Relaxed structures: Im-3m Li(100) on Pm-3m TbZn(100)

1 cell of Li(100) on 1 of TbZn(100), with [010] along [010]; the film is strained by +2.1% and +2.1% in the plane and −3.0% along its normal. The learned potential PET-MAD placed the film on the substrate, for up to three pairs of terminations. DFT then relaxed up to 6 Å on each side of the interface, with the rest of the substrate held and the rest of the film rigid, and the same atoms of each slab alone.

The interface (Li7Tb4Zn4), relaxed in r2SCAN+rVV10:
15
Lattice="3.5462 0 0 0 3.5462 0 0 0 38.4" pbc="T T F"
Tb 3.543 3.541 7.431
Zn 1.772 1.773 9.067
Tb 3.546 0 10.912
Zn 1.773 1.773 12.676
Tb 0 0 14.449
Zn 1.772 1.771 16.201
Tb 3.544 3.542 17.952
Zn 1.769 1.765 19.732
Li 3.538 3.528 21.086
Li 1.759 1.739 22.651
Li 3.527 3.496 24.378
Li 1.753 1.716 26.004
Li 3.526 3.493 27.642
Li 1.755 1.728 29.252
Li 3.528 3.503 31.042

The strained slab of Im-3m Li(100) alone (Li7), relaxed in r2SCAN+rVV10:
7
Lattice="3.5462 0 0 0 3.5462 0 0 0 23.04" pbc="T T F"
Li 3.526 3.492 6.299
Li 1.753 1.716 8.141
Li 3.526 3.483 9.87
Li 1.752 1.705 11.502
Li 3.526 3.481 13.139
Li 1.754 1.716 14.749
Li 3.527 3.491 16.54

The interface (Li7Tb4Zn4), relaxed in r2SCAN+rVV10:
15
Lattice="3.5462 0 0 0 3.5462 0 0 0 38.4" pbc="T T F"
Zn 1.774 1.769 7.145
Tb 3.544 3.541 8.754
Zn 1.776 1.775 10.546
Tb 0 0 12.314
Zn 1.773 1.773 14.087
Tb 3.545 3.545 15.819
Zn 1.773 1.77 17.585
Tb 0.002 3.542 19.239
Li 1.78 1.762 21.447
Li 0.012 3.525 22.921
Li 1.792 1.742 24.645
Li 0.021 3.514 26.312
Li 1.794 1.745 27.95
Li 0.022 3.526 29.559
Li 1.796 1.755 31.35
